Relaxed surfaces of CsTi15B24Sb6 (P-31m)

Miller indices refer to the conventional cell with roughly a = 5.3 Å, c = 24.0 Å. A slab's termination, or an adsorbate's site, needn't be the most stable one. Unless it was free, the lattice is the bulk crystal's, which may come from another functional.

A (0001) slab (48 B, 2 Cs, 12 Sb and 30 Ti atoms), relaxed in r2SCAN+rVV10:
92
Lattice="5.3127 0 0 0 9.2019 0 0 0 40.3784" pbc="T T F"
Cs 0.04 0 8.394
Sb 3.543 3.071 11.522
Sb 0.883 4.601 11.52
Sb 3.543 6.131 11.522
Sb 3.52 0 11.58
Sb 0.885 1.553 11.585
Sb 0.885 7.649 11.585
Ti 2.657 4.601 13.844
Ti 5.311 0 13.859
Ti 2.658 1.539 13.854
Ti 5.31 3.073 13.851
Ti 5.31 6.129 13.851
Ti 2.658 7.663 13.854
B 1.771 0 15.376
B 3.541 0 15.394
B 0.885 1.535 15.394
B 4.427 1.535 15.377
B 1.77 3.068 15.376
B 3.541 3.069 15.393
B 0.885 4.601 15.392
B 4.426 4.601 15.377
B 1.77 6.134 15.376
B 3.541 6.133 15.393
B 0.885 7.667 15.394
B 4.427 7.667 15.377
Ti 0 0 16.991
Ti 2.656 1.534 16.991
Ti 0 3.068 16.991
Ti 2.656 4.601 16.991
Ti 0 6.134 16.991
Ti 2.656 7.668 16.991
B 1.771 0 18.59
B 3.542 0 18.592
B 0.885 1.534 18.592
B 4.427 1.534 18.59
B 1.771 3.067 18.591
B 3.542 3.067 18.592
B 0.885 4.601 18.592
B 4.427 4.601 18.591
B 1.771 6.135 18.591
B 3.542 6.135 18.592
B 0.885 7.668 18.592
B 4.427 7.668 18.59
Ti 0 0 20.189
Ti 2.656 1.534 20.189
Ti 0 3.067 20.189
Ti 2.656 4.601 20.189
Ti 0 6.135 20.189
Ti 2.656 7.668 20.189
B 1.771 0 21.786
B 3.542 0 21.788
B 0.886 1.534 21.788
B 4.427 1.534 21.787
B 1.771 3.067 21.787
B 3.542 3.067 21.788
B 0.886 4.601 21.788
B 4.427 4.601 21.787
B 1.771 6.135 21.787
B 3.542 6.135 21.788
B 0.886 7.668 21.788
B 4.427 7.668 21.787
Ti 0 0 23.387
Ti 2.656 1.533 23.387
Ti 0 3.067 23.387
Ti 2.656 4.601 23.387
Ti 0 6.135 23.387
Ti 2.656 7.669 23.387
B 1.771 0 24.986
B 3.543 0 25.002
B 0.886 1.533 25.002
B 4.428 1.532 24.986
B 1.771 3.066 24.984
B 3.542 3.066 25.001
B 0.885 4.601 25.002
B 4.428 4.601 24.984
B 1.771 6.136 24.984
B 3.542 6.136 25.001
B 0.886 7.669 25.002
B 4.428 7.669 24.986
Ti 0 0 26.534
Ti 2.659 1.528 26.527
Ti 5.311 3.062 26.525
Ti 2.658 4.601 26.519
Ti 5.311 6.14 26.525
Ti 2.659 7.674 26.527
Sb 1.771 3.048 28.793
Sb 4.449 4.601 28.798
Sb 1.771 6.154 28.793
Sb 1.774 0 28.859
Sb 4.426 1.53 28.857
Sb 4.426 7.672 28.857
Cs 2.616 4.601 31.984

A (10-10) slab (72 B, 3 Cs, 18 Sb and 45 Ti atoms), relaxed in r2SCAN+rVV10:
138
Lattice="5.3127 0 0 0 23.9984 0 0 0 28.6693" pbc="T T F"
Sb 1.712 8.234 7.686
Sb 3.601 15.764 7.686
Ti 0.031 5.97 8.084
Ti 5.282 18.029 8.084
B 3.541 4.643 8.236
B 1.772 19.355 8.236
Ti 0 0 8.295
B 1.803 1.544 8.329
B 3.517 1.546 8.33
Ti 0.009 3.073 8.273
B 1.797 4.608 8.256
B 3.516 19.39 8.256
Ti 5.304 20.925 8.273
B 1.796 22.452 8.33
B 3.51 22.455 8.329
Cs 2.656 11.999 8.873
Sb 4.411 8.48 9.066
Sb 0.902 15.518 9.066
Ti 2.67 6.217 9.571
Ti 2.642 17.781 9.571
B 4.436 4.708 9.74
B 0.877 19.29 9.74
Ti 2.656 0 9.832
B 0.882 1.568 9.808
B 4.434 1.57 9.807
Ti 2.659 3.15 9.798
B 0.889 4.729 9.751
B 4.423 19.269 9.751
Ti 2.653 20.848 9.798
B 0.879 22.428 9.807
B 4.43 22.43 9.808
Sb 1.696 8.657 10.854
Sb 3.617 15.342 10.854
Ti 5.305 6.338 11.217
Ti 0.008 17.661 11.217
B 1.768 1.594 11.329
B 3.546 1.598 11.329
Ti 0.002 3.203 11.333
B 1.769 4.806 11.268
B 3.543 4.83 11.262
B 1.77 19.168 11.262
B 3.543 19.192 11.268
Ti 5.311 20.795 11.333
B 1.767 22.4 11.329
B 3.545 22.405 11.329
Ti 0 0 11.353
Sb 4.419 8.65 12.664
Sb 0.893 15.348 12.664
B 0.887 1.613 12.835
B 4.426 1.611 12.835
Ti 2.654 3.237 12.845
B 4.423 4.849 12.797
B 0.884 4.867 12.801
Ti 2.654 6.388 12.766
Ti 2.659 17.61 12.766
B 0.889 19.149 12.797
B 4.429 19.131 12.801
Ti 2.659 20.761 12.845
B 0.887 22.387 12.835
B 4.425 22.386 12.835
Ti 2.656 0 12.856
Ti 0 0 14.335
B 1.769 1.618 14.335
B 3.543 1.62 14.335
Ti 0 3.249 14.335
B 1.767 4.863 14.335
B 3.539 4.887 14.335
Ti 0.002 6.389 14.335
Sb 1.808 8.683 14.335
Cs 0 11.999 14.335
Sb 3.505 15.315 14.335
Ti 5.311 17.609 14.335
B 1.774 19.112 14.335
B 3.545 19.135 14.335
Ti 0 20.749 14.335
B 1.769 22.378 14.335
B 3.544 22.38 14.335
Ti 2.656 0 15.814
B 0.887 1.613 15.835
B 4.426 1.611 15.834
Ti 2.654 3.237 15.825
Ti 2.659 20.761 15.825
B 0.887 22.387 15.834
B 4.425 22.386 15.835
B 4.423 4.849 15.872
B 0.884 4.867 15.869
Ti 2.654 6.388 15.904
Ti 2.659 17.61 15.904
B 0.889 19.149 15.872
B 4.429 19.131 15.869
Sb 4.419 8.65 16.005
Sb 0.893 15.348 16.005
Ti 0 0 17.316
B 1.768 1.594 17.341
B 3.546 1.598 17.34
Ti 0.002 3.203 17.336
Ti 5.311 20.795 17.336
B 1.767 22.4 17.34
B 3.545 22.405 17.341
B 1.769 4.806 17.401
B 3.543 4.83 17.407
B 1.77 19.168 17.407
B 3.543 19.192 17.401
Ti 5.305 6.338 17.453
Ti 0.008 17.661 17.453
Sb 1.696 8.657 17.815
Sb 3.617 15.342 17.815
Ti 2.656 0 18.837
B 0.882 1.568 18.861
B 4.434 1.57 18.863
Ti 2.659 3.15 18.871
B 0.889 4.729 18.918
B 4.436 4.708 18.929
B 0.877 19.29 18.929
B 4.423 19.269 18.918
Ti 2.653 20.848 18.871
B 0.879 22.428 18.863
B 4.43 22.43 18.861
Ti 2.67 6.217 19.098
Ti 2.642 17.781 19.098
Sb 4.411 8.48 19.603
Sb 0.902 15.518 19.603
Cs 2.656 11.999 19.796
B 1.803 1.544 20.341
B 3.517 1.546 20.339
B 1.796 22.452 20.339
B 3.51 22.455 20.341
Ti 0 0 20.374
Ti 0.009 3.073 20.396
B 1.797 4.608 20.413
B 3.541 4.643 20.433
B 1.772 19.355 20.433
B 3.516 19.39 20.413
Ti 5.304 20.925 20.396
Ti 0.031 5.97 20.585
Ti 5.282 18.029 20.585
Sb 1.712 8.234 20.983
Sb 3.601 15.764 20.983

A (20-21) slab (120 B, 5 Cs, 30 Sb and 75 Ti atoms), relaxed in r2SCAN+rVV10 with the first 91 atoms held:
230
Lattice="5.3127 0 0 2.6564 48.2167 0 0 0 28.7234" pbc="T T F"
Sb 4.421 7.859 12.127
B 1.771 24.894 12.229
B 3.542 24.895 12.229
Ti 2.656 41.029 12.235
Ti 5.313 26.487 12.382
B 4.427 42.548 12.381
B 6.198 42.565 12.382
B 1.771 28.077 12.534
B 3.542 28.094 12.536
Ti 2.656 44.156 12.535
Ti 5.313 29.613 12.682
B 4.427 45.748 12.688
B 6.198 45.749 12.688
Sb 0.891 14.568 12.77
Ti 2.656 47.339 12.84
Sb 1.765 31.892 12.91
B 1.771 0.712 12.992
B 3.542 0.713 12.993
Ti 2.656 16.848 12.999
Ti 5.313 2.305 13.145
B 4.427 18.366 13.144
B 6.198 18.383 13.146
B 1.771 3.896 13.298
B 3.542 3.913 13.299
Ti 2.656 19.974 13.298
Ti 5.313 5.431 13.445
B 4.427 21.566 13.451
B 6.198 21.567 13.451
Ti 2.656 23.157 13.603
Sb 3.548 38.602 13.553
Sb 1.783 7.712 13.663
B 4.427 24.747 13.756
B 6.198 24.748 13.756
Ti 5.313 40.883 13.762
Ti 2.656 26.34 13.909
B 3.542 42.419 13.909
B 7.084 42.402 13.907
Cs 5.313 11.066 13.985
B 4.427 27.931 14.061
B 6.198 27.948 14.063
Ti 5.313 44.009 14.062
Ti 2.656 29.466 14.208
B 3.542 45.602 14.214
B 7.084 45.601 14.214
Sb 3.53 14.421 14.307
Sb 4.421 31.748 14.417
Ti 5.313 47.192 14.367
B 0.885 0.567 14.519
B 4.427 0.566 14.519
Ti 5.313 16.701 14.525
Ti 2.656 2.159 14.672
B 1.771 18.22 14.671
B 3.542 18.237 14.672
B 4.427 3.749 14.824
B 0.885 3.766 14.826
Ti 5.313 19.828 14.825
Ti 2.656 5.285 14.972
B 1.771 21.42 14.978
B 3.542 21.421 14.978
Ti 5.313 23.011 15.13
Sb 6.204 38.457 15.06
Sb 4.421 7.564 15.2
B 1.771 24.601 15.282
B 3.542 24.602 15.283
Ti 2.656 40.737 15.289
Ti 5.313 26.194 15.435
B 4.427 42.255 15.434
B 6.198 42.272 15.436
B 1.771 27.785 15.588
B 3.542 27.802 15.589
Ti 2.656 43.863 15.588
Ti 5.313 29.32 15.735
B 4.427 45.455 15.741
B 6.198 45.456 15.741
Sb 0.891 14.274 15.843
Ti 2.656 47.046 15.893
B 1.771 0.419 16.046
B 3.542 0.42 16.046
Sb 1.783 31.6 15.953
Ti 2.656 16.555 16.052
Ti 5.313 2.012 16.198
B 4.427 18.074 16.197
B 6.198 18.091 16.199
Cs 5.313 34.955 16.275
B 1.771 3.603 16.351
B 3.542 3.62 16.353
Ti 2.656 19.681 16.352
Ti 5.313 5.138 16.498
B 4.427 21.273 16.504
B 6.198 21.274 16.504
Sb 3.53 38.31 16.597
Sb 3.62 15.329 7.842
Ti 5.283 17.604 8.372
B 1.773 18.919 8.614
B 3.517 18.952 8.635
Sb 6.234 39.402 8.577
Ti 5.305 20.496 8.785
B 1.796 22.031 8.966
B 3.507 22.034 8.968
Ti 5.313 23.586 9.072
Ti 2.62 41.643 9.115
Sb 0.919 14.994 9.193
B 1.806 25.15 9.252
B 3.512 25.152 9.254
Sb 7.02 31.846 9.293
Cs 4.126 11.004 9.412
Ti 5.32 26.69 9.367
B 4.426 42.967 9.368
B 6.17 42.993 9.394
B 1.804 28.23 9.523
B 3.54 28.266 9.509
Ti 5.353 29.599 9.492
Ti 2.648 44.533 9.529
B 4.454 46.067 9.709
B 6.163 46.075 9.71
Ti 2.641 17.253 9.838
Ti 2.655 47.637 9.822
Sb 3.536 39.078 9.936
B 1.804 0.986 10.013
B 3.507 0.988 10.012
Ti 5.314 2.561 10.138
B 4.423 18.727 10.115
B 6.189 18.748 10.108
Sb 1.485 7.852 10.181
B 1.787 4.134 10.304
B 3.519 4.165 10.283
Ti 5.335 5.525 10.332
Ti 2.654 20.303 10.282
B 4.43 21.882 10.434
B 6.191 21.883 10.432
Ti 2.656 23.447 10.594
Ti 5.302 41.287 10.584
B 4.433 25.016 10.717
B 6.195 25.015 10.718
Sb 4.468 31.964 10.775
Cs 2.51 35.374 10.805
Sb 3.623 14.715 10.876
Ti 2.661 26.6 10.882
B 3.533 42.776 10.862
B 7.08 42.754 10.872
B 4.436 28.168 11.006
B 6.204 28.183 11.016
Ti 2.665 29.701 11.03
Ti 5.309 44.336 11.029
B 3.535 45.92 11.174
B 7.086 45.921 11.175
Ti 5.311 47.489 11.339
B 0.88 0.852 11.472
B 4.431 0.853 11.472
Ti 5.324 17.008 11.462
Ti 2.653 2.443 11.626
B 1.769 18.513 11.617
B 3.543 18.534 11.622
B 0.879 4.03 11.789
B 4.423 4.016 11.776
Ti 2.641 5.572 11.832
Ti 5.31 20.123 11.815
Sb 6.211 38.776 11.755
B 1.766 21.721 11.948
B 3.544 21.724 11.949
Ti 5.313 23.304 12.117
Ti 2.656 22.861 16.615
B 4.424 24.439 16.783
B 6.203 24.442 16.783
Ti 2.658 26.038 16.915
Ti 5.311 40.628 16.894
B 7.088 42.148 16.943
Sb 1.724 7.402 16.991
B 3.539 42.16 16.958
B 4.425 27.625 17.111
B 6.199 27.647 17.117
Ti 5.315 43.731 17.113
Ti 2.645 29.148 17.277
B 3.537 45.318 17.262
B 7.089 45.319 17.261
Ti 5.314 46.898 17.394
B 4.434 0.25 17.56
B 0.883 0.25 17.559
Ti 2.659 1.835 17.702
Ti 5.304 16.46 17.7
B 1.765 17.98 17.717
B 3.533 17.994 17.726
B 0.89 3.418 17.862
B 4.436 3.396 17.87
Sb 3.534 14.175 17.929
Ti 5.309 19.562 17.855
Sb 4.35 31.437 17.895
B 1.774 21.147 18.016
B 3.536 21.147 18.016
Ti 2.67 4.892 18.143
Ti 5.313 22.715 18.137
B 1.777 24.276 18.299
B 3.539 24.276 18.298
Sb 6.387 38.315 18.308
Ti 5.314 25.85 18.445
Ti 2.627 40.651 18.388
B 6.179 42.042 18.424
B 4.443 42.017 18.452
B 1.779 27.401 18.625
B 3.543 27.424 18.618
Ti 2.652 43.611 18.596
B 4.46 45.183 18.722
B 6.164 45.191 18.72
Sb 4.426 7.115 18.818
Ti 5.327 28.887 18.9
Ti 2.658 46.751 18.911
B 1.806 0.099 19.023
B 3.513 0.103 19.024
Ti 5.32 1.643 19.203
Cs 2.385 10.556 19.207
Ti 2.617 16.552 19.228
B 4.429 17.888 19.222
B 6.166 17.926 19.209
B 1.8 3.182 19.341
B 3.542 3.212 19.364
Sb 0.947 14.282 19.391
Ti 2.65 19.468 19.364
B 4.457 21.014 19.48
B 6.163 21.014 19.481
Sb 1.752 31.133 19.543
Ti 5.347 4.532 19.616
Ti 2.656 22.574 19.661
B 4.46 24.123 19.766
B 6.173 24.126 19.767
Ti 2.663 25.652 19.949
B 4.45 27.185 20.095
B 6.194 27.215 20.118
Sb 1.708 6.736 20.211
Ti 2.679 28.528 20.373
Sb 4.369 30.789 20.886

A (10-11) slab (72 B, 3 Cs, 18 Sb and 45 Ti atoms), relaxed in r2SCAN+rVV10 with the first 70 atoms held:
138
Lattice="5.3127 0 0 2.6564 24.4354 0 0 0 31.6694" pbc="T T F"
Ti 2.656 4.781 12.504
B 4.427 21.133 12.516
B 6.198 21.134 12.517
Sb 3.548 13.937 12.709
Ti 2.656 22.703 12.817
Sb 4.421 7.033 12.926
Ti 5.313 16.189 13.13
B 4.427 24.272 13.118
B 6.198 24.273 13.118
Ti 5.313 1.408 13.419
B 3.542 17.704 13.421
B 7.084 17.687 13.417
B 1.771 2.977 13.72
B 3.542 2.994 13.723
Ti 5.313 19.273 13.721
Ti 5.313 4.492 14.011
B 3.542 20.845 14.023
B 7.084 20.844 14.023
Sb 6.204 13.652 14.195
Ti 5.313 22.414 14.324
Sb 1.783 6.742 14.442
Ti 2.656 15.901 14.636
B 3.542 23.984 14.624
B 7.084 23.983 14.624
Ti 2.656 1.119 14.926
B 4.427 17.399 14.924
B 6.198 17.415 14.927
Cs 5.313 10.052 15.077
B 0.885 2.705 15.23
B 4.427 2.689 15.227
Ti 2.656 18.985 15.228
Ti 2.656 4.203 15.517
B 4.427 20.555 15.529
B 6.198 20.556 15.529
Sb 3.53 13.362 15.711
Ti 2.656 22.125 15.83
Sb 4.421 6.451 15.958
Ti 5.313 15.612 16.143
B 4.427 23.694 16.131
B 6.198 23.695 16.131
Ti 5.313 0.83 16.432
B 3.542 17.127 16.433
B 7.084 17.11 16.43
B 1.771 2.4 16.733
B 3.542 2.416 16.736
Ti 5.313 18.696 16.734
Ti 5.313 3.915 17.023
B 3.542 20.268 17.035
B 7.084 20.267 17.035
Sb 6.204 13.071 17.227
Ti 5.313 21.836 17.336
Sb 1.765 6.166 17.445
Ti 2.656 15.323 17.649
B 3.542 23.406 17.637
B 7.084 23.405 17.637
Ti 2.656 0.541 17.938
B 4.427 16.821 17.936
B 6.198 16.838 17.939
B 0.885 2.128 18.242
B 4.427 2.111 18.239
Ti 2.656 18.407 18.24
Ti 2.656 3.626 18.529
B 4.427 19.978 18.541
B 6.198 19.979 18.541
Sb 3.548 12.786 18.714
Ti 2.656 21.548 18.842
Sb 4.439 5.876 18.961
B 4.427 23.116 19.143
B 6.198 23.118 19.143
Ti 5.313 15.034 19.155
Sb 6.273 15.181 7.85
Ti 2.629 17.377 8.59
B 4.43 18.661 8.951
B 6.177 18.69 8.98
Sb 3.574 14.712 9.168
Ti 2.648 20.215 9.264
B 4.454 21.725 9.586
B 6.164 21.731 9.587
Ti 2.655 23.284 9.846
Ti 5.3 16.89 10.014
B 1.809 0.404 10.185
B 3.509 0.406 10.183
Cs 3.906 10.776 10.441
B 7.082 18.331 10.434
B 3.534 18.353 10.427
Ti 5.321 1.964 10.461
Ti 5.311 19.885 10.734
B 1.796 3.533 10.783
B 3.524 3.574 10.77
Sb 6.285 14.255 10.802
Ti 5.347 4.901 10.97
B 3.535 21.447 11.028
B 7.087 21.447 11.03
Sb 1.596 7.252 11.239
Ti 5.312 22.999 11.324
B 0.881 0.122 11.618
B 4.433 0.125 11.618
Ti 2.666 16.49 11.611
Ti 2.657 1.702 11.918
B 4.425 17.975 11.907
B 6.201 17.998 11.917
B 4.429 3.243 12.225
B 0.886 3.254 12.237
Ti 2.654 19.563 12.25
Ti 5.315 0.25 19.409
B 3.54 16.573 19.434
B 7.084 16.562 19.422
B 1.769 1.814 19.742
Ti 5.313 18.114 19.742
B 3.544 1.838 19.752
Ti 5.304 3.318 20.047
B 3.536 19.69 20.041
B 7.088 19.693 20.041
Ti 5.313 21.251 20.334
Sb 6.342 12.587 20.391
Cs 3.459 9.279 20.586
B 3.539 22.802 20.629
B 7.091 22.803 20.631
Ti 2.624 14.918 20.691
Sb 1.692 5.549 20.843
B 4.446 16.243 20.89
B 6.174 16.286 20.875
Ti 5.315 24.363 20.925
B 0.887 1.481 21.225
B 4.435 1.458 21.232
Ti 2.649 17.852 21.198
B 4.46 19.41 21.476
B 6.161 19.412 21.475
Ti 2.67 2.919 21.645
Ti 2.657 20.966 21.813
B 4.461 22.517 22.073
B 6.172 22.524 22.074
Ti 2.665 24.032 22.396
Sb 4.4 5.106 22.475
B 1.792 1.119 22.677
B 3.539 1.146 22.707
Ti 5.339 2.433 23.069
Sb 1.699 4.63 23.794

A (10-11) slab (120 B, 5 Cs, 30 Sb and 75 Ti atoms), relaxed in r2SCAN+rVV10 with the first 70 atoms held:
230
Lattice="5.3127 0 0 2.6564 24.4354 0 0 0 40.7067" pbc="T T F"
Ti 5.313 3.915 17.023
B 3.542 20.268 17.035
B 7.084 20.267 17.035
Sb 6.204 13.071 17.227
Ti 5.313 21.836 17.336
Sb 1.765 6.166 17.445
Ti 2.656 15.323 17.649
B 3.542 23.406 17.637
B 7.084 23.405 17.637
Ti 2.656 0.541 17.938
B 4.427 16.821 17.936
B 6.198 16.838 17.939
B 0.885 2.128 18.242
B 4.427 2.111 18.239
Ti 2.656 18.407 18.24
Ti 2.656 3.626 18.529
B 4.427 19.978 18.541
B 6.198 19.979 18.541
Sb 3.548 12.786 18.714
Ti 2.656 21.548 18.842
Sb 4.439 5.876 18.961
B 4.427 23.116 19.143
B 6.198 23.118 19.143
Ti 5.313 15.034 19.155
Ti 5.313 0.253 19.444
B 3.542 16.549 19.445
B 7.084 16.532 19.442
Cs 2.656 9.186 19.595
B 1.771 1.822 19.745
B 3.542 1.839 19.748
Ti 5.313 18.118 19.746
Ti 5.313 3.337 20.036
B 3.542 19.69 20.048
B 7.084 19.689 20.047
Sb 6.187 12.495 20.23
Ti 5.313 21.259 20.348
Sb 1.765 5.585 20.477
B 3.542 22.829 20.649
B 7.084 22.828 20.649
Ti 2.656 14.745 20.661
B 4.427 16.244 20.948
B 6.198 16.26 20.952
Ti 5.313 24.399 20.95
B 4.427 1.533 21.251
B 0.885 1.55 21.255
Ti 2.656 17.83 21.253
Ti 2.656 3.048 21.542
B 4.427 19.4 21.554
B 6.198 19.401 21.554
Sb 3.548 12.205 21.746
Ti 2.656 20.97 21.855
Sb 4.421 5.3 21.963
Ti 5.313 14.457 22.167
B 4.427 22.539 22.155
B 6.198 22.54 22.156
B 1.771 15.955 22.455
B 3.542 15.971 22.458
Ti 2.656 24.11 22.457
B 1.771 1.245 22.758
B 3.542 1.261 22.761
Ti 5.313 17.541 22.759
Ti 5.313 2.76 23.048
B 3.542 19.113 23.06
B 7.084 19.112 23.06
Sb 6.204 11.92 23.232
Ti 5.313 20.681 23.361
Sb 1.783 5.009 23.479
Ti 2.656 14.168 23.674
B 3.542 22.251 23.662
B 7.084 22.25 23.662
Sb 6.278 15.382 7.647
Ti 2.628 17.482 8.562
Sb 3.605 14.829 8.933
B 4.426 18.757 8.969
B 6.169 18.783 8.993
Ti 2.646 20.285 9.305
B 4.447 21.765 9.652
B 6.167 21.766 9.654
Ti 2.656 23.278 9.909
Cs 3.349 10.913 9.996
Ti 5.297 16.953 9.976
B 1.801 0.345 10.232
B 3.52 0.346 10.234
B 3.53 18.404 10.433
B 7.076 18.382 10.437
Ti 5.322 1.849 10.459
Sb 1.632 6.982 10.506
Sb 6.304 14.327 10.575
B 1.803 3.359 10.721
B 3.541 3.395 10.719
Ti 5.348 4.733 10.793
Ti 5.307 19.92 10.783
B 3.534 21.458 11.103
B 7.084 21.458 11.104
Ti 5.312 22.986 11.418
Ti 2.659 16.528 11.56
B 0.884 0.086 11.693
B 4.434 0.088 11.692
B 4.422 18.002 11.905
B 6.194 18.02 11.913
Ti 2.663 1.639 11.971
Sb 4.336 7.079 12.068
B 0.893 3.202 12.215
B 4.436 3.189 12.206
Ti 2.663 4.726 12.313
Ti 2.651 19.576 12.284
Sb 3.575 13.998 12.421
B 4.422 21.139 12.596
B 6.199 21.143 12.596
Ti 2.657 22.694 12.914
Ti 5.3 16.195 13.083
B 4.426 24.254 13.193
B 6.203 24.257 13.194
B 3.538 17.692 13.409
B 7.079 17.677 13.408
Ti 5.315 1.394 13.484
B 1.776 2.98 13.72
B 3.544 3.001 13.722
Ti 5.312 19.256 13.767
Sb 6.218 13.675 13.933
Ti 5.32 4.48 13.967
Sb 1.742 6.77 14.071
B 3.542 20.838 14.078
B 7.081 20.837 14.078
Ti 5.312 22.406 14.397
Cs 5.113 10.036 14.641
Ti 2.655 15.888 14.612
B 3.544 23.98 14.679
B 7.083 23.979 14.679
B 4.427 17.372 14.912
B 6.198 17.392 14.915
Ti 2.658 1.129 14.977
B 0.889 2.724 15.234
B 4.427 2.709 15.228
Ti 2.654 18.96 15.244
Ti 2.658 4.224 15.509
Sb 3.536 13.378 15.578
B 4.427 20.542 15.557
B 6.198 20.544 15.557
Sb 4.406 6.492 15.745
Ti 2.656 22.12 15.863
Ti 5.319 15.589 16.132
B 4.427 23.697 16.16
B 6.199 23.699 16.161
B 3.544 17.108 16.427
B 7.084 17.089 16.421
Ti 5.314 0.844 16.456
B 1.77 2.417 16.736
B 3.541 2.439 16.738
Ti 5.312 18.681 16.735
B 4.428 15.645 23.959
B 6.199 15.666 23.962
Ti 5.313 23.839 23.961
Ti 2.655 17.24 24.241
B 0.885 0.995 24.274
B 4.425 0.976 24.269
Cs 5.51 8.299 24.54
B 4.427 18.821 24.535
B 6.198 18.823 24.536
Ti 2.649 2.495 24.565
Ti 2.656 20.4 24.833
Sb 3.534 11.591 24.969
Sb 4.413 4.706 25.134
B 4.428 21.976 25.139
B 6.198 21.978 25.139
Ti 5.309 13.859 25.194
B 1.768 15.362 25.464
B 3.543 15.377 25.47
Ti 2.658 23.56 25.451
Ti 5.312 16.959 25.72
B 1.771 0.694 25.781
B 3.542 0.714 25.783
B 3.542 18.544 26.017
B 7.082 18.542 26.016
Ti 5.316 2.198 26.082
Ti 5.313 20.116 26.298
B 3.545 21.684 26.617
B 7.083 21.683 26.617
Sb 6.271 11.321 26.663
Ti 2.656 13.615 26.74
Sb 1.753 4.448 26.753
Ti 5.312 23.265 26.928
B 4.427 15.092 26.979
B 6.195 15.114 26.979
Ti 2.654 16.698 27.213
B 0.889 0.408 27.286
B 4.43 0.394 27.285
B 4.423 18.268 27.502
B 6.2 18.272 27.503
Ti 2.664 1.894 27.611
Ti 2.656 19.829 27.781
B 4.426 21.38 28.099
B 6.203 21.384 28.099
Sb 4.405 4.08 28.277
Ti 5.307 13.379 28.393
Ti 2.661 22.946 28.41
B 1.766 14.897 28.485
B 3.535 14.911 28.497
Sb 3.601 11.055 28.556
Ti 5.308 16.458 28.728
B 1.774 0.064 28.78
B 3.545 0.084 28.788
B 3.535 18.004 29.004
B 7.086 18.007 29.004
Ti 5.308 1.553 29.132
Ti 5.313 19.54 29.276
B 3.54 21.065 29.59
B 7.091 21.066 29.592
Ti 2.621 13.371 29.913
Ti 5.317 22.602 29.911
B 4.429 14.707 29.985
B 6.168 14.744 29.978
Sb 1.656 3.754 30.101
Cs 3.521 7.452 30.128
Sb 6.322 11.112 30.132
Ti 2.649 16.251 30.242
B 3.548 24.139 30.257
B 7.094 24.117 30.261
B 4.449 17.749 30.465
B 6.169 17.751 30.467
Ti 2.672 1.131 30.717
Ti 2.657 19.249 30.788
B 4.457 20.758 31.042
B 6.178 20.759 31.044
Ti 2.665 22.237 31.39
Sb 4.364 3.27 31.74
B 4.454 23.737 31.699
B 6.198 23.762 31.724
Ti 5.337 0.606 32.129
Sb 1.691 2.709 33.026
